Computed properties of AgPd5AlGa (I4mm)

AgPd5AlGa was modelled from MgPt5Al2 (I4/mmm; itself a constructed crystal) by replacing Pt by Pd, then replacing 50% of the Al by Ga in an ordered pattern, then replacing Mg by Ag.

How was it computed?
VASP relaxed the cell in r2SCAN, with PBE PAW potentials (Al, Ga_d, Pd, Ag), a 450 eV cutoff, Gaussian smearing of 0.1 eV. A copy was also relaxed with PBEsol (VASP), the machine-learned potential PET-OMat-S and MS0 (VASP).

Computing times, on virtual CPUs of a shared Intel Xeon server
Method | k-points | One run
r2SCAN (VASP) | 9×9×9 | 5.5 min on 1 CPU
PBEsol (VASP) | 9×9×9 | 3.3 min on 1 CPU
SCAN (VASP) | 9×9×9 | 5.9 min on 1 CPU
MS0 (VASP) | 9×9×9 | 3.2 min on 2 CPUs
PET-OMat-S | n/a | under 1 s on 1 CPU
One run is the wall time to compute the 8-atom cell from scratch, at fixed geometry with those k-points, plus any analysis of its bands, orbitals and charges, which differs between methods.

MS0 is the first meta-GGA “made simple”. The density of states is a broadened average over interpolated bands, and can be 20% or more from the value at the Fermi level itself.

Where are the atoms?
The crystal is tetragonal (I4mm). Its primitive cell in fractional coordinates:
a, b, c = 4.144, 4.144, 7.519 Å; α, β, γ = 106°, 106°, 90°
Ag 0.9999 0.9999 0.9998
Ga 0.7495 0.7495 0.499
Al 0.2505 0.2505 0.501
Pd 0.5002 0.5002 0.0004
Pd 0.8601 0.3601 0.7202
Pd 0.1398 0.6398 0.2796
Pd 0.3601 0.8601 0.7202
Pd 0.6398 0.1398 0.2796

What is known of its stability?
At 0 K, PET-OMat-S finds no imaginary vibration in a supercell of 32 atoms.

What does the calculation predict?
Property | Method and value
Formation energy (eV/atom) | r2SCAN gives −0.535, PBEsol gives −0.525, PET-OMat-S gives −0.522, MS0 gives −0.572
Volume per atom (Å³) | r2SCAN gives 14.87, PBEsol gives 14.53, PET-OMat-S gives 15.26, MS0 gives 14.55
Bulk modulus (GPa) | PET-OMat-S gives 138
Density of states at E_F (states/eV per atom) | r2SCAN gives 0.36, PBEsol gives 0.37, MS0 gives 0.36

It has no band gap in r2SCAN, and the states at the Fermi level are mainly Pd d.